Relaxed structures: R-3 NiTiO3(0001) on F-43m InP(111)B

3 cells of NiTiO3(0001) on 4 of InP(111)B, with [01-10] along [10-1]; the film is strained by −4.2% and −4.2% in the plane and +3.6% along its normal. The learned potential PET-MAD placed the film on the substrate, for up to three pairs of terminations. DFT then relaxed up to 6 Å on each side of the interface, with the rest of the substrate held and the rest of the film rigid, and the same atoms of each slab alone.

The interface (28 In, 24 Ni, 72 O, 28 P and 24 Ti atoms), relaxed in r2SCAN+rVV10:
176
Lattice="8.3241 0 0 -4.162 7.2089 0 0 0 56" pbc="T T F"
In -2.222 5.916 7.45
In 2.248 5.921 7.449
In 4.173 2.575 7.451
P 0.015 0.289 7.566
P -1.818 3.456 7.566
P 1.844 3.461 7.562
P 0.013 7.205 7.634
In 0.009 0.018 10.154
In -2.058 3.595 10.154
In 2.071 3.595 10.152
In 0.01 7.208 10.244
P 2.083 1.206 11.042
P 6.259 1.204 11.043
P 0.007 4.796 11.042
P 4.169 4.805 11.023
In 2.081 1.202 13.582
In 6.243 1.202 13.582
In 0 4.806 13.582
In 4.162 4.806 13.582
P 0 2.403 14.432
P 4.162 2.403 14.432
P -2.081 6.007 14.432
P 2.081 6.007 14.432
In 0 2.403 16.981
In 4.162 2.403 16.981
In -2.081 6.007 16.981
In 2.081 6.007 16.981
P 0 0 17.83
P 4.162 0 17.83
P -2.081 3.604 17.83
P 2.081 3.604 17.83
In 0 0 20.379
In 4.162 0 20.379
In -2.081 3.604 20.379
In 2.081 3.604 20.379
P 2.081 1.202 21.229
P 6.243 1.202 21.229
P 0 4.806 21.229
P 4.162 4.806 21.229
In 2.081 1.202 23.777
In 6.243 1.202 23.777
In 0 4.806 23.777
In 4.162 4.806 23.777
P -0.025 2.405 24.655
P 4.173 2.377 24.652
P -2.081 6.006 24.676
P 2.097 6.027 24.651
In 4.263 2.227 27.222
In -0.203 2.386 27.226
In 2.153 6.181 27.221
In -2.098 5.998 27.261
P 2.078 3.599 27.575
P 0.088 0.076 28.283
P 6.107 3.637 28.281
P 0.011 7.067 28.28
In 2.074 3.588 29.956
Ni 0.583 0.947 30.426
Ni 5.104 3.621 30.423
Ni 0.529 6.197 30.422
O 2.107 0.333 31.402
O 0.776 2.747 31.376
O 3.448 2.882 31.376
O 1.992 5.13 31.377
O -0.764 5.181 31.398
O 4.871 5.245 31.402
O 7.489 0.385 31.499
O 4.916 0.495 31.497
O 6.298 2.668 31.495
Ti 3.461 1.182 32.268
Ti -0.705 3.587 32.266
Ti 3.459 5.989 32.269
Ti -2.091 5.989 32.722
Ti 6.234 1.183 32.836
Ti 2.071 3.584 32.932
O 4.754 1.906 33.71
O 2.18 1.968 33.724
O -0.723 2.102 33.709
O 0.617 4.3 33.723
O -1.95 4.382 33.662
O 3.416 4.487 33.723
O -3.551 6.669 33.665
O 2.184 6.748 33.711
O -0.769 6.912 33.663
Ni 0.677 1.157 34.723
Ni 4.871 3.592 34.723
Ni 0.666 6.006 34.723
Ni 3.46 1.18 35.12
Ni -0.705 3.585 35.119
Ni 3.459 5.989 35.12
O 4.932 0.248 36.134
O 1.912 0.372 36.134
O 7.693 0.523 36.132
O 0.77 2.651 36.134
O 6.074 2.776 36.134
O 3.531 2.926 36.132
O 4.932 5.053 36.134
O 1.912 5.178 36.134
O -0.631 5.329 36.132
Ti 6.234 1.182 37.018
Ti 2.072 3.585 37.018
Ti -2.09 5.988 37.018
Ti 0.684 1.181 37.565
Ti 4.846 3.584 37.565
Ti 0.685 5.987 37.565
O -0.776 1.84 38.45
O 5.005 1.991 38.452
O 1.984 2.116 38.451
O 3.386 4.243 38.45
O 0.843 4.394 38.452
O -2.178 4.519 38.451
O -0.776 6.646 38.45
O -3.319 6.797 38.452
O 1.985 6.922 38.451
Ni 3.459 1.181 39.432
Ni -0.703 3.584 39.432
Ni 3.459 5.987 39.432
Ni 6.234 1.181 39.866
Ni 2.072 3.584 39.866
Ni -2.09 5.987 39.866
O 7.707 0.248 40.849
O 4.687 0.372 40.849
O 2.143 0.523 40.846
O 3.545 2.651 40.849
O 0.525 2.776 40.849
O 6.306 2.926 40.846
O -0.617 5.053 40.849
O 4.687 5.178 40.849
O 2.143 5.329 40.846
Ti 0.685 1.182 41.733
Ti 4.846 3.585 41.733
Ti 0.685 5.988 41.733
Ti 3.459 1.181 42.28
Ti -0.703 3.584 42.28
Ti 3.459 5.987 42.28
O 1.998 1.84 43.165
O -0.544 1.991 43.166
O 4.759 2.116 43.166
O -2.164 4.243 43.165
O 3.618 4.394 43.166
O 0.597 4.519 43.166
O 1.998 6.646 43.165
O -0.544 6.797 43.166
O -3.565 6.922 43.166
Ni 6.233 1.181 44.155
Ni 2.071 3.584 44.155
Ni -2.091 5.987 44.155
Ni 0.684 1.182 44.636
Ni 4.846 3.585 44.636
Ni 0.684 5.988 44.636
O 2.128 0.275 45.64
O 7.502 0.386 45.641
O 4.911 0.484 45.639
O 6.29 2.678 45.64
O 3.34 2.789 45.641
O 0.749 2.887 45.639
O 2.128 5.08 45.64
O -0.823 5.192 45.641
O 4.911 5.29 45.639
Ti 3.459 1.182 46.55
Ti -0.703 3.585 46.55
Ti 3.459 5.988 46.55
Ti 6.235 1.181 47.026
Ti 2.073 3.584 47.026
Ti -2.089 5.987 47.026
O 4.789 1.807 47.934
O 2.251 2.021 47.932
O -0.825 2.12 47.932
O 0.627 4.21 47.934
O -1.911 4.423 47.932
O 3.337 4.523 47.932
O -3.535 6.613 47.934
O 2.251 6.826 47.932
O -0.825 6.926 47.932
Ni 0.684 1.182 48.453
Ni 4.846 3.585 48.453
Ni 0.684 5.988 48.453

The strained slab of R-3 NiTiO3(0001) alone (24 Ni, 72 O and 24 Ti atoms), relaxed in r2SCAN+rVV10:
120
Lattice="8.3241 0 0 -4.162 7.2089 0 0 0 30.72" pbc="T T F"
Ni 0.682 1.18 6.561
Ni 4.844 3.583 6.56
Ni 0.682 5.985 6.561
O 2.147 0.256 7.112
O 7.475 0.373 7.112
O 4.912 0.507 7.111
O 6.308 2.659 7.112
O 3.312 2.776 7.111
O 0.749 2.91 7.111
O 2.147 5.062 7.111
O -0.85 5.179 7.111
O 4.912 5.313 7.111
Ti 3.458 1.18 7.99
Ti -0.706 3.583 7.99
Ti 3.457 5.984 7.99
Ti 6.232 1.179 8.504
Ti 2.069 3.582 8.504
Ti -2.093 5.986 8.504
O 4.772 1.897 9.393
O 2.178 1.959 9.394
O -0.741 2.086 9.394
O 0.61 4.3 9.394
O -1.984 4.363 9.393
O 3.421 4.488 9.393
O -3.553 6.703 9.394
O 2.178 6.765 9.394
O -0.741 6.891 9.394
Ni 0.682 1.18 10.435
Ni 4.844 3.583 10.435
Ni 0.682 5.986 10.435
Ni 3.456 1.18 10.821
Ni -0.706 3.583 10.821
Ni 3.456 5.985 10.821
O 4.93 0.245 11.846
O 1.91 0.37 11.845
O 7.69 0.521 11.843
O 0.768 2.648 11.846
O 6.072 2.773 11.845
O 3.528 2.924 11.843
O 4.93 5.051 11.846
O 1.91 5.176 11.845
O -0.634 5.327 11.843
Ti 6.231 1.18 12.73
Ti 2.069 3.583 12.73
Ti -2.093 5.986 12.73
Ti 0.682 1.179 13.277
Ti 4.844 3.582 13.277
Ti 0.682 5.985 13.277
O -0.779 1.838 14.162
O 5.002 1.989 14.163
O 1.982 2.114 14.163
O 3.383 4.241 14.162
O 0.841 4.392 14.163
O -2.18 4.517 14.163
O -0.779 6.644 14.162
O -3.322 6.795 14.163
O 1.982 6.92 14.163
Ni 3.456 1.179 15.144
Ni -0.706 3.582 15.144
Ni 3.456 5.985 15.144
Ni 6.231 1.179 15.578
Ni 2.069 3.582 15.578
Ni -2.093 5.985 15.578
O 7.704 0.245 16.561
O 4.684 0.37 16.56
O 2.141 0.521 16.558
O 3.542 2.648 16.561
O 0.522 2.773 16.56
O 6.303 2.924 16.558
O -0.62 5.051 16.561
O 4.684 5.176 16.56
O 2.141 5.327 16.558
Ti 0.682 1.18 17.445
Ti 4.844 3.583 17.445
Ti 0.682 5.986 17.445
Ti 3.457 1.179 17.992
Ti -0.706 3.582 17.992
Ti 3.456 5.985 17.992
O 1.996 1.838 18.877
O -0.547 1.989 18.878
O 4.756 2.114 18.878
O -2.167 4.241 18.877
O 3.615 4.392 18.878
O 0.594 4.517 18.878
O 1.996 6.644 18.877
O -0.547 6.795 18.878
O -3.568 6.92 18.878
Ni 6.23 1.179 19.867
Ni 2.068 3.582 19.867
Ni -2.094 5.985 19.867
Ni 0.681 1.18 20.347
Ni 4.843 3.583 20.347
Ni 0.681 5.986 20.347
O 2.125 0.272 21.352
O 7.499 0.384 21.352
O 4.909 0.482 21.35
O 6.287 2.675 21.352
O 3.337 2.787 21.352
O 0.747 2.885 21.35
O 2.125 5.078 21.352
O -0.825 5.19 21.352
O 4.909 5.288 21.35
Ti 3.457 1.18 22.261
Ti -0.705 3.583 22.261
Ti 3.457 5.986 22.261
Ti 6.232 1.179 22.738
Ti 2.07 3.582 22.738
Ti -2.092 5.985 22.738
O 4.786 1.805 23.645
O 2.248 2.018 23.644
O -0.828 2.118 23.644
O 0.624 4.208 23.645
O -1.913 4.421 23.644
O 3.334 4.521 23.644
O -3.538 6.611 23.645
O 2.249 6.824 23.644
O -0.828 6.923 23.644
Ni 0.682 1.18 24.165
Ni 4.844 3.583 24.165
Ni 0.682 5.986 24.165

The interface (28 In, 24 Ni, 72 O, 28 P and 24 Ti atoms), relaxed in r2SCAN+rVV10:
176
Lattice="8.3241 0 0 -4.162 7.2089 0 0 0 57.6" pbc="T T F"
P -2.079 6.01 7.099
In -2.077 3.839 8.667
In -3.952 7.098 8.673
In -0.203 7.091 8.674
P 6.247 1.202 9.256
In 2.088 3.614 9.558
P 2.087 1.191 9.848
P -0.014 4.817 9.847
P 4.189 4.822 9.848
In 6.242 1.203 12.037
In 2.081 1.203 12.373
In 0.002 4.806 12.373
In 4.161 4.806 12.374
P 0 2.403 13.133
P 4.162 2.403 13.133
P -2.081 6.007 13.133
P 2.081 6.007 13.133
In 0 2.403 15.682
In 4.162 2.403 15.682
In -2.081 6.007 15.682
In 2.081 6.007 15.682
P 0 0 16.532
P 4.162 0 16.532
P -2.081 3.604 16.532
P 2.081 3.604 16.532
In 0 0 19.08
In 4.162 0 19.08
In -2.081 3.604 19.08
In 2.081 3.604 19.08
P 2.081 1.202 19.93
P 6.243 1.202 19.93
P 0 4.806 19.93
P 4.162 4.806 19.93
In 2.081 1.202 22.479
In 6.243 1.202 22.479
In 0 4.806 22.479
In 4.162 4.806 22.479
P 0 2.403 23.328
P 4.162 2.403 23.328
P -2.081 6.007 23.328
P 2.081 6.007 23.328
In 0.034 2.396 25.902
In 4.156 2.397 25.904
In -2.106 5.966 25.904
In 2.059 6.044 25.903
P 4.162 7.204 26.725
P -2.05 3.556 26.806
P 2.092 3.65 26.799
P -0.054 7.193 26.805
In 4.165 7.188 29.275
In 4.019 0.312 29.367
In 6.018 3.301 29.365
In 2.449 3.534 29.352
P 6.244 0.965 30.377
P 1.897 1.3 30.374
P 4.337 4.887 30.379
Ni 5.568 0.048 32.474
Ni 1.462 2.317 32.476
Ni 5.477 4.734 32.473
O -0.073 1.595 33.31
O -1.384 3.909 33.312
O 1.446 3.993 33.318
O 2.795 6.285 33.309
O -2.699 6.425 33.304
O -0.039 6.401 33.314
O 2.838 1.461 33.398
O 5.618 1.662 33.401
O 4.052 3.97 33.396
Ti 0.005 4.768 34.114
Ti 4.171 7.17 34.114
Ti 4.17 2.366 34.242
Ti 6.955 2.367 34.668
Ti 2.773 4.776 34.668
Ti -1.38 7.162 34.666
O 1.323 0.661 35.584
O 7.069 0.75 35.586
O 4.114 0.854 35.633
O 5.505 3.071 35.633
O 2.889 3.167 35.633
O -0.022 3.282 35.585
O -1.266 5.535 35.583
O 1.308 5.486 35.586
O 4.119 5.681 35.584
Ni 1.392 2.359 36.593
Ni 5.558 4.772 36.594
Ni 1.402 7.167 36.594
Ni 4.17 2.361 37.004
Ni 0.008 4.764 36.962
Ni 4.17 7.167 36.965
O 5.645 1.426 38.005
O 2.625 1.55 38.005
O 0.081 1.701 38.002
O 1.483 3.828 38.005
O -1.537 3.953 38.005
O 4.243 4.104 38.002
O -2.679 6.231 38.005
O 2.625 6.356 38.005
O 0.081 6.507 38.002
Ti 6.946 2.36 38.889
Ti 2.784 4.763 38.889
Ti -1.378 7.166 38.889
Ti 1.397 2.359 39.436
Ti 5.559 4.762 39.436
Ti 1.397 7.165 39.436
O 4.098 0.615 40.321
O 1.556 0.766 40.322
O 6.859 0.891 40.322
O -0.064 3.018 40.321
O 5.718 3.169 40.322
O 2.697 3.294 40.322
O 4.098 5.421 40.321
O 1.556 5.572 40.322
O -1.465 5.697 40.322
Ni 4.171 2.36 41.303
Ni 0.009 4.762 41.303
Ni 4.171 7.165 41.303
Ni 6.946 2.359 41.737
Ni 2.784 4.762 41.737
Ni -1.378 7.165 41.737
O 0.096 1.426 42.72
O 5.399 1.55 42.719
O 2.856 1.701 42.717
O 4.258 3.828 42.72
O 1.238 3.953 42.719
O -1.306 4.104 42.717
O 0.096 6.231 42.72
O -2.925 6.356 42.719
O 2.856 6.507 42.717
Ti 1.397 2.36 43.604
Ti 5.559 4.763 43.604
Ti 1.397 7.166 43.604
Ti 4.172 2.359 44.151
Ti 0.01 4.762 44.151
Ti 4.172 7.165 44.151
O 6.873 0.615 45.036
O 4.33 0.766 45.037
O 1.31 0.891 45.037
O 2.711 3.018 45.036
O 0.168 3.169 45.037
O 5.472 3.294 45.037
O -1.451 5.421 45.036
O 4.33 5.572 45.037
O 1.31 5.697 45.037
Ni 6.945 2.359 46.026
Ni 2.783 4.762 46.026
Ni -1.379 7.165 46.026
Ni 1.396 2.36 46.506
Ni 5.559 4.763 46.506
Ni 1.396 7.166 46.506
O 2.84 1.452 47.511
O -0.11 1.564 47.512
O 5.624 1.662 47.509
O -1.322 3.856 47.511
O 4.052 3.967 47.512
O 1.462 4.065 47.509
O 2.84 6.258 47.511
O -0.11 6.37 47.512
O -2.7 6.468 47.509
Ti 4.172 2.36 48.42
Ti 0.01 4.763 48.42
Ti 4.172 7.166 48.42
Ti 6.947 2.359 48.897
Ti 2.785 4.762 48.897
Ti -1.377 7.165 48.897
O 1.339 0.582 49.804
O 7.126 0.795 49.803
O 4.05 0.895 49.803
O 5.501 2.985 49.804
O 2.964 3.198 49.803
O -0.112 3.298 49.803
O 1.339 5.388 49.804
O -1.198 5.601 49.803
O 4.049 5.7 49.803
Ni 1.397 2.36 50.324
Ni 5.559 4.763 50.324
Ni 1.397 7.166 50.324
